Relaxed structures from a DFT study of H in place of O at the 180° domain wall on (010) in polar orthorhombic (Pca21) HfO2

They can include metastable forms and reference structures, such as a clean host or a free molecule. Learned potentials proposed many of the starting structures, and made any amorphous part.

The defect with the wall at one place (HHf72O143, charge +1), relaxed in r2SCAN+rVV10:
216
Lattice="5.0433 5.2312 0 -5.0433 5.2312 0 -0.0006 0.0002 45.3435" pbc="T T T"
Hf 0.09 2.524 1.219
Hf -2.43 5.319 1.22
Hf 2.613 5.319 1.22
Hf 0.09 7.755 1.219
O 1.812 1.887 2.231
O -0.71 5.959 2.232
O 4.333 5.959 2.232
O 1.812 7.119 2.231
O -0.793 3.38 2.819
O -3.315 4.467 2.819
O 1.728 4.467 2.819
O -0.793 8.611 2.819
Hf -2.516 2.767 3.882
Hf 2.527 2.767 3.882
Hf 0.005 5.08 3.883
Hf 0.005 10.311 3.883
O -1.24 1.415 4.866
O -3.762 6.433 4.866
O 1.281 6.433 4.866
O -1.24 6.646 4.867
O 1.28 3.826 5.239
O -1.242 4.021 5.239
O 3.802 4.021 5.239
O 1.28 9.057 5.239
Hf 0.019 2.454 6.226
Hf -2.503 5.394 6.226
Hf 2.541 5.394 6.226
Hf 0.019 7.685 6.226
O 1.832 1.918 7.217
O -0.69 5.93 7.217
O 4.354 5.93 7.217
O 1.832 7.15 7.217
O -0.687 3.314 7.919
O -3.209 4.536 7.919
O 1.834 4.536 7.919
O -0.687 8.545 7.919
Hf -2.501 2.78 8.902
Hf 2.542 2.78 8.902
Hf 0.021 5.07 8.902
Hf 0.02 10.301 8.902
O -1.243 1.408 9.898
O -3.765 6.443 9.898
O 1.278 6.443 9.898
O -1.243 6.639 9.898
O 1.286 3.817 10.27
O -1.236 4.034 10.27
O 3.808 4.034 10.27
O 1.286 9.048 10.27
Hf 0.006 2.467 11.246
Hf -2.515 5.385 11.245
Hf 2.528 5.385 11.245
Hf 0.006 7.698 11.246
O 1.721 1.848 12.322
O -0.801 6.004 12.322
O 4.242 6.004 12.322
O 1.721 7.079 12.322
O -0.707 3.348 12.902
O -3.229 4.504 12.902
O 1.815 4.504 12.902
O -0.706 8.58 12.903
Hf -2.426 2.711 13.908
Hf -4.946 5.145 13.907
Hf 0.097 5.145 13.907
Hf -2.426 7.942 13.908
O 1.293 3.689 15.142
O -1.23 4.169 15.14
O 3.813 4.169 15.14
O 1.293 8.921 15.142
O -1.275 1.472 15.159
O -3.796 6.387 15.156
O 1.247 6.387 15.156
O -1.275 6.703 15.16
Hf -0.06 2.714 16.336
Hf -2.58 5.148 16.336
Hf 2.463 5.148 16.336
Hf -0.06 7.945 16.337
O -1.787 3.348 17.378
O -4.31 4.516 17.378
O 0.733 4.516 17.378
O -1.788 8.579 17.378
O 0.777 1.877 17.984
O -1.747 5.986 17.986
O 3.298 5.987 17.984
O 0.775 7.109 17.985
Hf -0.001 0.163 19.003
Hf -0.002 5.39 19.004
Hf -2.524 7.704 19.004
Hf 2.52 7.705 19.004
O 1.254 3.829 20.016
O -1.267 4.034 20.02
O 3.776 4.035 20.017
O 1.255 9.065 20.018
O -1.29 1.416 20.394
O -3.813 6.452 20.399
O 1.231 6.453 20.395
O -1.291 6.645 20.398
Hf -2.541 5.078 21.349
Hf 2.503 5.079 21.345
Hf -0.02 8.024 21.341
Hf -0.018 2.787 21.351
O -1.838 3.324 22.366
O -4.363 4.545 22.369
O 0.678 4.548 22.355
O -1.84 8.554 22.365
O 0.669 1.939 23.091
O -1.864 5.927 23.085
O 3.19 5.928 23.071
O 0.663 7.171 23.074
Hf -0.028 0.184 24.035
Hf -0.026 5.421 24.018
Hf -2.544 7.693 24.031
Hf 2.48 7.685 24.021
O 1.236 3.864 25.009
O -1.271 4.014 25.033
O 3.76 4.026 25.039
O 1.245 9.089 25.04
O -1.31 1.414 25.411
O 1.216 6.455 25.431
O -1.299 6.641 25.428
O 1.21 1.262 25.482
Hf -0.053 2.83 26.304
Hf -2.547 5.082 26.384
Hf 2.499 5.075 26.374
Hf -0.028 8.022 26.375
O -1.819 3.328 27.393
O 3.197 3.322 27.395
O 0.693 4.472 27.405
O -4.362 4.583 27.396
H 0.688 1.933 28.056
O -1.876 5.952 28.087
O 3.249 5.954 28.058
O 0.672 7.141 28.071
Hf -0.064 0.098 29.105
Hf -0.038 5.388 29.073
Hf -2.494 7.697 29.112
Hf 2.487 7.676 29.071
O 1.21 3.794 30.018
O -1.312 4.021 30.038
O 3.739 4.003 30.045
O 1.209 9.031 30.048
O -3.813 6.438 30.316
O -1.286 1.391 30.423
O 1.233 6.42 30.421
O -1.282 6.631 30.444
Hf -0.046 2.781 31.422
Hf -2.564 5.061 31.422
Hf 2.476 5.06 31.449
Hf -0.017 7.993 31.452
O -1.864 3.304 32.381
O 0.662 4.536 32.381
O -1.853 8.53 32.384
O 0.657 9.778 32.372
O 0.701 1.899 33.066
O -1.831 5.92 33.09
O 3.208 5.928 33.097
O 0.697 7.138 33.105
Hf -0.012 0.161 34.113
Hf -0.014 5.388 34.119
Hf -2.533 7.67 34.109
Hf 2.513 7.677 34.12
O 1.234 3.827 35.044
O 3.758 4.004 35.046
O 1.235 9.063 35.045
O -1.286 4.004 35.051
O -1.262 1.385 35.449
O -3.788 6.45 35.443
O -1.265 6.615 35.449
O 1.258 6.45 35.454
Hf -0.012 2.779 36.449
Hf -2.537 5.057 36.448
Hf 2.51 5.054 36.446
Hf -0.013 8.009 36.446
O -1.841 3.298 37.402
O -4.362 4.537 37.401
O 0.683 4.536 37.402
O -1.84 8.528 37.402
O 0.695 1.912 38.117
O -1.829 5.921 38.118
O 3.215 5.921 38.116
O 0.691 7.146 38.119
Hf -0.009 0.157 39.126
Hf -0.008 5.388 39.126
Hf -2.53 7.678 39.127
Hf 2.512 7.678 39.126
O 1.243 3.821 40.086
O -1.279 4.014 40.086
O 3.764 4.014 40.086
O 1.243 9.052 40.086
O -1.262 1.404 40.463
O -3.783 6.431 40.463
O 1.26 6.431 40.464
O -1.261 6.635 40.464
Hf 0.005 2.762 41.468
Hf -2.516 5.074 41.469
Hf 2.527 5.074 41.469
Hf 0.006 7.993 41.469
O -1.734 3.36 42.499
O -4.256 4.475 42.499
O 0.787 4.475 42.499
O -1.734 8.591 42.499
O 0.734 1.886 43.101
O -1.789 5.949 43.102
O 3.255 5.949 43.102
O 0.734 7.117 43.102
Hf -0.061 0.086 44.136
Hf -0.061 5.317 44.136
Hf -2.584 7.752 44.135
Hf 2.459 7.752 44.135
O -1.239 1.543 45.337
O 1.257 3.765 45.327
O -1.263 4.076 45.331
O 3.78 4.076 45.331
O -3.761 6.298 45.338
O 1.283 6.298 45.339
O -1.238 6.774 45.337
O 1.258 8.996 45.327

The defect with the wall at one place (HHf72O143, charge +1), relaxed in r2SCAN+rVV10:
216
Lattice="5.0433 5.2312 0 -5.0433 5.2312 0 -0.0006 0.0002 45.3435" pbc="T T T"
O -1.351 1.542 0.006
O 1.227 3.757 0.028
O -1.295 4.076 0.025
O 3.748 4.076 0.024
O -3.871 6.292 0.005
O 1.172 6.291 0.005
O -1.35 6.773 0.007
O 1.227 8.988 0.027
Hf 0.004 2.518 1.197
Hf -2.518 5.313 1.197
Hf 2.525 5.313 1.197
Hf 0.005 7.749 1.198
O 1.728 1.879 2.246
O -0.792 5.948 2.245
O 4.252 5.947 2.244
O 1.732 7.114 2.243
O -0.829 3.352 2.85
O 1.692 4.475 2.85
O -0.828 8.585 2.849
O -3.349 4.476 2.851
Hf -2.572 2.757 3.866
Hf 2.47 2.757 3.864
Hf -0.052 5.07 3.866
Hf -0.048 10.305 3.864
O -1.308 1.401 4.886
O -3.829 6.427 4.892
O 1.212 6.426 4.88
O -1.312 6.634 4.886
O 1.241 3.811 5.263
O -1.283 4.014 5.26
O 3.761 4.014 5.255
O 1.24 9.047 5.262
Hf -0.036 2.441 6.216
Hf -2.557 5.382 6.212
Hf 2.488 5.379 6.206
Hf -0.04 7.68 6.205
O -0.743 5.929 7.233
O 4.296 5.921 7.239
O 1.767 7.131 7.225
O 1.763 1.892 7.265
O -0.728 3.301 7.935
O -3.238 4.538 7.947
O 1.8 4.527 7.938
O -0.718 8.537 7.938
Hf -2.556 2.757 8.871
Hf 2.516 2.776 8.902
Hf -0.006 5.059 8.874
Hf -0.009 10.291 8.901
O -1.29 1.399 9.883
O 1.238 6.416 9.906
O -1.286 6.621 9.904
O -3.802 6.433 10.011
O 1.263 3.79 10.307
O -1.265 4.001 10.278
O 3.785 4.02 10.286
O 1.264 9.027 10.276
Hf -0.077 2.463 11.212
Hf -2.505 5.325 11.219
Hf 2.511 5.385 11.252
Hf -0.014 7.673 11.252
O -0.693 0.718 12.238
H 1.789 1.932 12.27
O -0.775 5.95 12.267
O 1.803 7.138 12.254
O -0.722 3.319 12.931
O 1.782 4.469 12.921
O -3.248 4.579 12.93
O -0.749 8.557 12.933
Hf -2.54 2.789 13.949
Hf -0.021 10.31 13.94
Hf 2.528 2.828 14.021
Hf -0.024 5.072 13.95
O -3.779 6.492 14.842
O -1.269 1.406 14.897
O 1.259 6.453 14.893
O -1.258 6.641 14.913
O 1.24 3.864 15.318
O -1.284 4.021 15.288
O 3.748 4.01 15.295
O 1.232 9.088 15.286
Hf -0.021 2.458 16.292
Hf -2.538 5.414 16.287
Hf 2.504 5.421 16.305
Hf -0.002 7.68 16.302
O 1.816 1.941 17.228
O -0.705 5.92 17.248
O 4.35 5.92 17.234
O 1.823 7.174 17.245
O -0.721 3.316 17.964
O -3.24 4.546 17.96
O 1.805 4.549 17.974
O -0.722 8.548 17.963
Hf -2.549 2.796 18.983
Hf 2.492 2.791 18.974
Hf -0.029 5.07 18.98
Hf -0.028 10.301 18.975
O -1.279 1.398 19.909
O -3.801 6.463 19.907
O 1.241 6.464 19.911
O -1.281 6.631 19.913
O 1.224 3.847 20.318
O -1.299 4.012 20.318
O 3.745 4.011 20.314
O 1.223 9.083 20.317
Hf -0.03 2.452 21.308
Hf -2.553 5.41 21.309
Hf 2.491 5.406 21.307
Hf -0.031 7.684 21.308
O 1.796 1.933 22.267
O -0.725 5.926 22.267
O 4.319 5.925 22.265
O 1.798 7.165 22.266
O -0.733 3.316 22.983
O -3.255 4.543 22.983
O 1.789 4.543 22.983
O -0.734 8.548 22.983
Hf -2.556 2.785 23.987
Hf 2.488 2.785 23.988
Hf -0.034 5.074 23.987
Hf -0.034 10.305 23.987
O -1.288 1.409 24.95
O -3.809 6.449 24.951
O 1.234 6.449 24.95
O -1.288 6.641 24.951
O 1.22 3.827 25.328
O -1.302 4.031 25.328
O 3.741 4.031 25.328
O 1.219 9.058 25.328
Hf -0.049 2.469 26.329
Hf -2.571 5.388 26.33
Hf 2.472 5.388 26.33
Hf -0.049 7.7 26.329
O 1.688 1.868 27.364
O -0.833 5.989 27.364
O 4.21 5.989 27.364
O 1.688 7.099 27.364
O -0.776 3.345 27.965
O -3.297 4.512 27.966
O 1.746 4.512 27.966
O -0.776 8.576 27.965
Hf -2.502 2.709 28.996
Hf 2.542 2.709 28.996
Hf 0.019 5.144 28.996
Hf 0.019 10.376 28.996
O -1.304 1.466 30.193
O 1.198 3.688 30.201
O -1.323 4.164 30.202
O 3.721 4.164 30.202
O -3.826 6.386 30.196
O 1.217 6.386 30.196
O -1.304 6.697 30.194
O 1.198 8.919 30.201
Hf -0.133 2.707 31.423
Hf -2.656 5.142 31.423
Hf 2.387 5.142 31.423
Hf -0.133 7.938 31.423
O -1.856 3.342 32.438
O 3.187 3.342 32.438
O 0.665 4.504 32.439
O 0.666 9.736 32.439
O 0.743 1.854 33.029
O -1.778 5.993 33.029
O 3.265 5.993 33.029
O 0.743 7.085 33.029
Hf -0.053 0.151 34.087
Hf -0.053 5.382 34.087
Hf -2.574 7.695 34.087
Hf 2.469 7.695 34.087
O 1.194 3.817 35.075
O -1.327 4.028 35.075
O 3.716 4.028 35.075
O 1.194 9.048 35.075
O -1.329 1.405 35.447
O -3.851 6.44 35.448
O 1.193 6.44 35.447
O -1.329 6.636 35.447
Hf -0.066 2.777 36.431
Hf -2.588 5.067 36.43
Hf 2.455 5.067 36.43
Hf -0.066 8.008 36.431
O -1.879 3.313 37.426
O 3.164 3.313 37.426
O 0.642 4.531 37.426
O 0.642 9.762 37.426
O 0.637 1.917 38.128
O -1.885 5.925 38.128
O 3.159 5.925 38.127
O 0.637 7.149 38.128
Hf -0.071 0.161 39.107
Hf -0.071 5.392 39.107
Hf -2.592 7.681 39.106
Hf 2.451 7.681 39.106
O 1.194 3.822 40.108
O -1.328 4.019 40.108
O 3.716 4.019 40.107
O 1.194 9.054 40.108
O -1.338 1.414 40.478
O -3.86 6.427 40.478
O 1.184 6.427 40.478
O -1.338 6.645 40.478
Hf -0.057 2.763 41.452
Hf -2.579 5.077 41.451
Hf 2.465 5.077 41.451
Hf -0.057 7.995 41.452
O -1.766 3.386 42.535
O -4.288 4.453 42.534
O 0.756 4.454 42.534
O -1.766 8.617 42.534
O 0.654 1.88 43.109
O -1.867 5.96 43.109
O 3.176 5.96 43.108
O 0.654 7.111 43.109
Hf 2.371 2.52 44.112
Hf -0.153 5.316 44.111
Hf 4.891 5.317 44.111
Hf 2.37 7.751 44.111

The defect with the wall at one place (HHf72O143, charge +1), relaxed in r2SCAN+rVV10:
216
Lattice="5.0433 5.2312 0 -5.0433 5.2312 0 -0.0006 0.0002 45.3435" pbc="T T T"
O -1.26 4.078 -0.003
O 3.783 4.078 -0.003
O -3.784 6.301 -0.004
O 1.259 6.301 -0.004
Hf 0.074 2.527 1.207
Hf -2.446 5.322 1.208
Hf 2.597 5.322 1.208
Hf 0.074 7.758 1.207
O 1.798 1.891 2.232
O -0.724 5.96 2.232
O 4.319 5.96 2.232
O 1.798 7.123 2.232
O -0.793 3.375 2.826
O -3.315 4.476 2.826
O 1.729 4.476 2.826
O -0.793 8.606 2.826
Hf -2.524 2.769 3.872
Hf 2.519 2.769 3.872
Hf -0.003 5.082 3.873
Hf -0.002 10.313 3.873
O -1.253 1.415 4.869
O -3.775 6.436 4.869
O 1.268 6.436 4.869
O -1.253 6.646 4.869
O 1.277 3.827 5.242
O -1.245 4.024 5.242
O 3.798 4.024 5.242
O 1.277 9.058 5.242
Hf 0.01 2.456 6.216
Hf -2.512 5.396 6.216
Hf 2.532 5.395 6.216
Hf 0.01 7.687 6.216
O 1.821 1.917 7.221
O -0.701 5.934 7.221
O 4.343 5.934 7.221
O 1.821 7.149 7.221
O -0.69 3.313 7.922
O -3.211 4.539 7.922
O 1.832 4.539 7.922
O -0.689 8.544 7.922
Hf -2.505 2.782 8.892
Hf 2.539 2.782 8.892
Hf 0.017 5.07 8.892
Hf 0.017 10.302 8.892
O -1.252 1.409 9.902
O -3.773 6.444 9.903
O 1.269 6.444 9.902
O -1.252 6.64 9.904
O 1.287 3.815 10.272
O -1.235 4.038 10.272
O 3.809 4.037 10.273
O 1.287 9.047 10.273
Hf 0.001 2.468 11.237
Hf -2.52 5.385 11.237
Hf 2.523 5.386 11.236
Hf 0.002 7.699 11.238
O 1.701 1.838 12.335
O -0.819 6.016 12.335
O 4.226 6.014 12.331
O 1.706 7.072 12.331
O -0.707 3.353 12.9
O -3.227 4.502 12.902
O 1.816 4.5 12.9
O -0.704 8.585 12.902
Hf -2.421 2.711 13.897
Hf -4.94 5.148 13.895
Hf 0.101 5.142 13.896
Hf -2.419 7.942 13.894
O 1.304 3.683 15.14
O -1.218 4.17 15.143
O 3.825 4.173 15.14
O 1.304 8.92 15.145
O -1.291 1.477 15.169
O -3.816 6.381 15.176
O 1.23 6.385 15.163
O -1.294 6.707 15.173
Hf -0.056 2.711 16.331
Hf -2.579 5.146 16.329
Hf 2.465 5.15 16.322
Hf -0.061 7.948 16.322
O -1.782 3.351 17.385
O -4.307 4.514 17.389
O 0.733 4.518 17.37
O -1.785 8.58 17.383
O 0.766 1.883 18.006
O -1.765 5.982 17.996
O 3.291 5.983 17.98
O 0.762 7.111 17.982
Hf -0.009 0.165 19.005
Hf -0.006 5.399 18.986
Hf -2.524 7.71 19
Hf 2.499 7.703 18.988
O 1.244 3.84 20
O -1.261 4.033 20.026
O 3.768 4.046 20.03
O 1.253 9.066 20.032
O -1.308 1.427 20.372
O 1.219 6.439 20.394
O -3.831 6.476 20.448
O -1.296 6.653 20.391
Hf -0.048 2.82 21.288
Hf -2.542 5.085 21.366
Hf 2.502 5.08 21.356
Hf -0.024 8.014 21.356
O -1.805 3.331 22.381
O 0.708 4.466 22.392
O -4.347 4.576 22.384
O -1.832 8.555 22.381
H 0.707 1.93 23.032
O 3.271 5.959 23.031
O 0.691 7.132 23.045
O -1.859 5.956 23.064
Hf -0.055 0.094 24.085
Hf -0.03 5.384 24.052
Hf -2.486 7.698 24.092
Hf 2.496 7.675 24.052
O 1.217 3.791 25.002
O -1.304 4.023 25.022
O 3.745 4.003 25.029
O 1.217 9.027 25.032
O -3.806 6.434 25.296
O -1.28 1.389 25.404
O 1.239 6.417 25.401
O -1.276 6.632 25.425
Hf -0.041 2.78 26.403
Hf -2.558 5.061 26.403
Hf 2.482 5.059 26.43
Hf -0.011 7.991 26.433
O -1.858 3.303 27.364
O -4.381 4.547 27.353
O 0.667 4.535 27.364
O -1.847 8.529 27.366
O 0.706 1.899 28.047
O -1.826 5.92 28.073
O 3.212 5.927 28.08
O 0.702 7.138 28.088
Hf -0.007 0.161 29.093
Hf -0.009 5.389 29.1
Hf -2.528 7.669 29.09
Hf 2.518 7.676 29.102
O 1.24 3.829 30.025
O -1.281 4.002 30.032
O 3.763 4.002 30.027
O 1.24 9.065 30.025
O -1.258 1.383 30.433
O -3.784 6.453 30.426
O 1.261 6.452 30.438
O -1.261 6.613 30.432
Hf -0.009 2.781 31.428
Hf -2.534 5.056 31.428
Hf 2.512 5.053 31.426
Hf -0.011 8.012 31.426
O -1.846 3.293 32.378
O -4.368 4.543 32.377
O 0.677 4.542 32.378
O -1.846 8.523 32.378
O 0.692 1.917 33.103
O -1.832 5.918 33.105
O 3.212 5.918 33.103
O 0.688 7.151 33.105
Hf -0.002 0.164 34.108
Hf -0.002 5.396 34.108
Hf -2.523 7.673 34.109
Hf 2.519 7.673 34.108
O 1.25 3.836 35.049
O -1.272 4.002 35.049
O 3.771 4.002 35.049
O 1.25 9.067 35.049
O -1.258 1.384 35.454
O -3.78 6.454 35.455
O 1.263 6.454 35.455
O -1.258 6.615 35.456
Hf -0.004 2.781 36.437
Hf -2.525 5.057 36.438
Hf 2.518 5.057 36.438
Hf -0.004 8.012 36.438
O -1.832 3.3 37.405
O -4.354 4.538 37.405
O 0.689 4.538 37.405
O -1.832 8.532 37.405
O 0.691 1.919 38.122
O -1.831 5.92 38.122
O 3.212 5.921 38.122
O 0.691 7.15 38.122
Hf -0.009 0.16 39.117
Hf -0.009 5.391 39.117
Hf -2.531 7.679 39.117
Hf 2.512 7.679 39.117
O 1.247 3.824 40.089
O -1.275 4.016 40.089
O 3.768 4.016 40.089
O 1.247 9.056 40.089
O -1.267 1.407 40.467
O -3.789 6.433 40.467
O 1.254 6.433 40.467
O -1.267 6.638 40.467
Hf 0.003 2.765 41.458
Hf -2.518 5.076 41.459
Hf 2.525 5.076 41.459
Hf 0.003 7.996 41.458
O -1.73 3.369 42.505
O -4.252 4.471 42.506
O 0.791 4.471 42.506
O -1.73 8.6 42.505
O 0.721 1.887 43.102
O -1.802 5.952 43.103
O 3.242 5.952 43.103
O 0.72 7.118 43.102
Hf -0.076 0.088 44.124
Hf -0.076 5.319 44.124
Hf -2.599 7.755 44.124
Hf 2.444 7.755 44.123
O -1.262 1.545 45.338
O 1.26 3.768 45.336
O -1.262 6.776 45.338
O 1.26 8.999 45.336

The defect with the wall at one place (HHf72O143, charge +1), relaxed in r2SCAN+rVV10:
216
Lattice="5.0433 5.2312 0 -5.0433 5.2312 0 -0.0006 0.0002 45.3435" pbc="T T T"
O -1.262 4.082 0.005
O 3.782 4.082 0.005
O -3.787 6.305 -0.001
O 1.256 6.305 -0.001
Hf 0.068 2.536 1.206
Hf -2.446 5.331 1.209
Hf 2.597 5.331 1.209
Hf 0.068 7.767 1.206
O 1.797 1.908 2.229
O -0.727 5.974 2.233
O 4.316 5.974 2.233
O 1.797 7.139 2.229
O -0.795 3.389 2.828
O -3.318 4.492 2.828
O 1.725 4.492 2.828
O -0.795 8.62 2.828
Hf -2.53 2.785 3.872
Hf 2.513 2.785 3.872
Hf -0.008 5.096 3.875
Hf -0.008 10.327 3.875
O -1.259 1.43 4.867
O -3.782 6.456 4.867
O 1.262 6.456 4.867
O -1.259 6.662 4.867
O 1.271 3.847 5.244
O -1.252 4.039 5.244
O 3.792 4.039 5.244
O 1.271 9.079 5.244
Hf 0.004 2.474 6.216
Hf -2.517 5.417 6.214
Hf 2.526 5.417 6.214
Hf 0.004 7.705 6.216
O 1.825 1.945 7.212
O -0.698 5.949 7.213
O 4.346 5.948 7.212
O 1.825 7.176 7.212
O -0.694 3.329 7.928
O -3.217 4.566 7.927
O 1.827 4.566 7.928
O -0.694 8.561 7.928
Hf -2.522 2.811 8.893
Hf 2.521 2.811 8.893
Hf 0 5.088 8.895
Hf 0 10.319 8.895
O -1.268 1.418 9.879
O -3.789 6.484 9.88
O 1.253 6.484 9.88
O -1.268 6.649 9.88
O 1.269 3.865 10.283
O -1.254 4.037 10.282
O 3.79 4.037 10.283
O 1.269 9.097 10.283
Hf -0.004 2.478 11.225
Hf -2.525 5.428 11.223
Hf 2.519 5.428 11.225
Hf -0.003 7.709 11.226
O 1.814 1.946 12.239
O -0.709 5.963 12.239
O 4.338 5.96 12.237
O 1.817 7.179 12.236
O -0.684 3.336 12.947
O -3.208 4.576 12.949
O 1.837 4.575 12.949
O -0.681 8.566 12.951
Hf -2.508 2.818 13.902
Hf 2.536 2.814 13.902
Hf 0.014 5.099 13.903
Hf 0.017 10.332 13.903
O -1.26 1.44 14.917
O -3.779 6.475 14.932
O 1.259 6.481 14.92
O -1.263 6.671 14.926
O 1.288 3.845 15.294
O -1.238 4.076 15.289
O 3.809 4.071 15.291
O 1.289 9.08 15.302
Hf -0.006 2.497 16.246
Hf 2.523 5.42 16.243
Hf -0.007 7.733 16.241
Hf -2.526 5.418 16.261
O 4.217 6.055 17.349
O 1.681 7.098 17.348
O 1.675 1.87 17.379
O -0.84 6.078 17.37
O -0.731 3.414 17.889
O 1.82 4.538 17.915
O -3.23 4.56 17.947
O -0.695 8.646 17.918
Hf -2.43 2.751 18.878
Hf -4.963 5.191 18.936
Hf 0.105 5.16 18.901
Hf -2.384 7.981 18.888
O -1.298 1.503 20.095
O 1.294 3.661 20.14
O -1.187 4.164 20.176
O 3.818 4.194 20.187
O 1.21 6.355 20.211
O -1.312 6.718 20.171
O 1.298 8.908 20.167
O -3.868 6.361 20.322
Hf -0.088 2.688 21.303
Hf -0.059 7.923 21.349
Hf -2.565 5.121 21.365
Hf 2.432 5.127 21.377
O -1.748 3.339 22.416
O 0.772 4.391 22.441
O -4.26 4.511 22.443
O -1.76 8.573 22.433
O 3.445 6.034 22.898
O 0.831 7.016 22.939
H 0.837 1.861 22.965
O -1.748 6.003 22.984
Hf -0.019 5.336 24.036
Hf 2.515 7.671 24.032
Hf -0.04 0.046 24.071
Hf -2.485 7.694 24.078
O 1.209 3.74 25.025
O -1.311 4.022 25.03
O 3.733 4.005 25.037
O 1.214 8.964 25.043
O -3.8 6.383 25.271
O -1.286 1.376 25.375
O 1.238 6.371 25.368
O -1.277 6.625 25.399
Hf -0.052 2.746 26.405
Hf -2.563 5.042 26.405
Hf 2.473 5.04 26.433
Hf -0.018 7.958 26.433
O -1.852 3.283 27.368
O 0.67 4.504 27.373
O -1.839 8.511 27.373
O 0.668 9.748 27.357
O 0.722 1.867 28.036
O -1.812 5.904 28.063
O 3.228 5.912 28.07
O 0.72 7.104 28.075
Hf -0.005 0.135 29.09
Hf -0.007 5.364 29.099
Hf -2.526 7.649 29.088
Hf 2.521 7.654 29.101
O 1.24 3.804 30.027
O -1.281 3.983 30.033
O 3.763 3.984 30.029
O 1.24 9.039 30.026
O -1.257 1.363 30.43
O -3.784 6.429 30.423
O 1.262 6.429 30.435
O -1.26 6.594 30.429
Hf -0.009 2.76 31.428
Hf -2.534 5.036 31.428
Hf 2.513 5.033 31.427
Hf -0.011 7.991 31.425
O -1.844 3.274 32.379
O 0.678 4.522 32.379
O -1.844 8.504 32.379
O 0.676 9.755 32.377
O 0.695 1.897 33.102
O -1.83 5.9 33.103
O 3.214 5.9 33.102
O 0.691 7.131 33.105
Hf -0.001 0.146 34.108
Hf -0.001 5.378 34.107
Hf -2.522 7.656 34.109
Hf 2.519 7.656 34.108
O 1.251 3.819 35.049
O -1.272 3.986 35.049
O 3.772 3.986 35.049
O 1.25 9.051 35.049
O -1.258 1.368 35.454
O -3.78 6.437 35.455
O 1.264 6.437 35.455
O -1.258 6.599 35.455
Hf -0.004 2.767 36.437
Hf -2.525 5.042 36.438
Hf 2.518 5.042 36.438
Hf -0.003 7.998 36.437
O -1.831 3.287 37.405
O -4.354 4.524 37.405
O 0.69 4.524 37.405
O -1.831 8.518 37.405
O 0.691 1.906 38.122
O -1.831 5.908 38.122
O 3.212 5.908 38.122
O 0.691 7.137 38.122
Hf -0.009 0.149 39.116
Hf -0.009 5.38 39.116
Hf -2.531 7.668 39.117
Hf 2.512 7.668 39.117
O 1.247 3.815 40.089
O -1.275 4.006 40.09
O 3.768 4.006 40.09
O 1.247 9.046 40.089
O -1.268 1.398 40.467
O -3.79 6.423 40.467
O 1.253 6.423 40.467
O -1.268 6.629 40.467
Hf 0.003 2.757 41.457
Hf -2.518 5.068 41.461
Hf 2.525 5.068 41.461
Hf 0.002 7.989 41.457
O -1.729 3.362 42.507
O -4.253 4.464 42.507
O 0.79 4.464 42.507
O -1.729 8.593 42.507
O 0.72 1.88 43.101
O -1.804 5.946 43.105
O 3.239 5.946 43.105
O 0.72 7.111 43.101
Hf -0.075 0.086 44.126
Hf -0.075 5.318 44.126
Hf -2.604 7.753 44.123
Hf 2.439 7.753 44.123
O -1.263 1.549 45.335
O 1.257 3.772 45.33
O -1.263 6.78 45.335
O 1.257 9.003 45.33
